Relaxed structures: Al0.8125Ga0.1875N/In0.25Al0.75N on Al0.5625Ga0.4375N(10−10)

Each layer is strained to the substrate's lattice, and an alloy is one quasirandom cell.

Bulk Al0.8125Ga0.1875N, strained in its (10-10) plane (13 Al, 3 Ga and 16 N atoms), relaxed in r2SCAN+rVV10:
32
Lattice="10.124 0 0 0 6.274 0 0 -3.137 5.3716" pbc="T T T"
N 0.625 1.534 0.882
Al 3.797 1.564 0.895
N 5.702 1.568 0.901
Al 8.836 1.565 0.896
N 0.602 4.742 0.92
Al 3.81 4.71 0.901
N 5.712 4.705 0.904
Al 8.823 4.707 0.898
N 8.205 0.002 1.747
Al 1.266 0.001 1.783
N 3.18 -0.001 1.782
Al 6.307 0.001 1.788
Ga 1.26 3.139 1.787
N 3.23 3.138 1.785
Al 6.315 3.135 1.788
N 8.231 3.134 1.782
N 0.685 -0.033 3.569
Al 3.794 -0.006 3.58
N 5.705 -0.003 3.586
Ga 8.844 -0.004 3.583
Al 3.81 3.143 3.584
N 5.712 3.139 3.585
Al 8.824 3.139 3.583
N 0.602 3.173 3.606
Al 1.267 -1.574 4.479
N 3.181 -1.573 4.472
Al 6.307 -1.57 4.477
N 8.205 -1.601 4.492
Ga 1.273 1.577 4.477
N 3.24 1.572 4.472
Al 6.304 1.569 4.475
N 8.208 1.599 4.488

Bulk In0.25Al0.75N, strained in its (10-10) plane (12 Al, 4 In and 16 N atoms), relaxed in r2SCAN+rVV10:
32
Lattice="10.124 0 0 0 6.274 0 0 -3.137 5.645" pbc="T T T"
N 5.69 1.466 0.821
N 0.57 1.695 0.841
Al 3.781 1.561 0.902
Al 8.844 1.574 0.908
N 0.632 4.579 0.865
Al 3.722 4.711 0.932
Al 8.91 4.685 0.93
N 5.579 4.829 1.004
N 3.273 0.018 1.76
Al 6.353 0.004 1.838
In 1.196 0.018 1.903
N 8.29 -0.01 1.862
Al 1.24 3.124 1.86
N 3.166 3.12 1.892
In 6.295 3.137 1.938
N 8.415 3.134 1.914
N 5.93 -0.108 3.651
N 0.702 3.14 3.73
In 3.81 -0.021 3.766
Al 8.827 -0.027 3.766
Al 8.945 3.143 3.752
Al 3.642 3.151 3.795
N 5.502 3.292 3.848
N 0.586 -0.018 3.902
Al 1.2 -1.575 4.733
Al 6.35 -1.584 4.701
N 8.254 -1.61 4.708
Al 1.193 1.561 4.728
In 6.356 1.623 4.739
N 8.465 1.583 4.717
N 3.058 -1.668 4.816
N 3.083 1.664 4.799

A superlattice of the two layers (50 Al, 6 Ga, 8 In and 64 N atoms), relaxed in r2SCAN:
128
Lattice="10.124 0 0 0 6.274 0 0 0 22.0332" pbc="T T T"
Al 8.809 1.56 0.841
N 0.579 1.512 0.868
Al 3.773 1.549 0.897
N 5.701 1.593 0.872
Al 3.724 4.734 0.936
Al 8.875 4.712 0.863
N 0.633 4.761 0.877
N 5.607 4.709 1.093
N 8.214 3.143 1.74
N 8.177 6.268 1.703
Al 1.253 0.01 1.784
N 3.154 0.022 1.828
Al 6.277 0.027 1.823
Ga 1.237 3.128 1.758
N 3.199 3.125 1.786
Al 6.291 3.132 1.828
Al 3.78 0.003 3.605
N 5.693 0.017 3.617
Al 3.788 3.14 3.589
N 5.694 3.129 3.614
Al 8.807 3.141 3.564
N 0.584 3.175 3.586
N 0.659 6.24 3.562
Ga 8.822 6.271 3.562
Ga 1.251 1.576 4.472
N 3.218 1.577 4.488
Al 6.294 1.575 4.501
N 8.199 1.602 4.483
Al 1.249 4.702 4.472
N 3.165 4.703 4.479
Al 6.289 4.706 4.484
N 8.189 4.674 4.485
N 0.612 4.674 6.247
N 0.59 1.6 6.289
Al 3.796 1.572 6.283
N 5.701 1.571 6.289
Al 8.815 1.571 6.276
Al 3.785 4.704 6.274
N 5.692 4.705 6.277
Al 8.824 4.703 6.271
Al 1.257 3.138 7.14
N 8.195 3.14 7.134
Ga 1.245 0 7.175
N 3.215 0.001 7.169
N 3.172 3.138 7.154
Al 6.298 3.139 7.166
Al 6.309 6.273 7.154
N 8.229 6.271 7.176
N 5.707 0.004 8.929
N 0.672 3.101 8.908
Al 3.793 3.13 8.947
N 0.601 0.034 9.014
Al 3.803 0.004 8.97
Al 8.822 0.002 8.994
N 5.707 3.131 8.965
Ga 8.84 3.131 8.98
Al 6.304 1.549 9.842
N 3.177 1.579 9.848
N 3.231 4.693 9.844
Al 6.306 4.722 9.822
N 8.202 1.537 9.926
Al 1.265 1.592 9.853
Ga 1.27 4.681 9.853
N 8.21 4.733 9.918
N 5.678 1.444 11.603
Al 3.797 1.579 11.643
N 0.612 1.713 11.599
N 0.591 4.557 11.645
Al 3.81 4.692 11.642
N 5.683 4.828 11.564
Al 8.87 1.584 11.707
Al 8.859 4.685 11.707
N 3.29 6.27 12.443
Al 6.376 6.254 12.546
In 1.207 0.003 12.636
Al 1.259 3.131 12.63
N 3.194 3.136 12.635
In 6.308 3.152 12.632
N 8.313 6.273 12.645
N 8.422 3.131 12.701
N 5.928 6.136 14.361
N 0.717 3.139 14.49
Al 8.957 3.142 14.516
Al 3.673 3.153 14.535
In 3.812 6.249 14.473
Al 8.853 6.247 14.522
N 5.532 3.286 14.56
N 0.617 6.257 14.648
Al 6.365 4.682 15.433
Al 1.217 1.563 15.473
In 6.362 1.599 15.451
N 8.474 1.578 15.465
N 3.108 1.66 15.529
Al 1.222 4.697 15.481
N 8.271 4.668 15.457
N 3.08 4.607 15.552
N 5.704 4.603 17.205
N 0.588 4.826 17.233
N 0.647 1.447 17.252
Al 8.919 1.547 17.31
Al 3.743 1.575 17.312
Al 3.798 4.695 17.285
Al 8.858 4.712 17.29
N 5.601 1.684 17.378
N 3.284 3.153 18.147
Al 6.364 3.138 18.218
N 8.305 3.127 18.238
Al 1.257 6.262 18.234
In 1.205 3.152 18.31
N 3.187 6.258 18.273
In 6.3 6.269 18.342
N 8.419 6.272 18.277
N 5.927 3.036 20.034
N 0.705 0.005 20.087
Al 8.946 0.008 20.101
Al 8.833 3.115 20.129
Al 3.657 0.016 20.173
In 3.808 3.12 20.162
N 5.519 0.148 20.273
N 0.599 3.121 20.329
N 8.258 1.53 21.04
N 8.463 4.726 21.046
Al 1.201 1.533 21.12
Al 6.352 1.574 21.1
Al 1.197 4.733 21.111
N 3.062 1.457 21.198
In 6.354 4.741 21.171
N 3.094 4.818 21.188
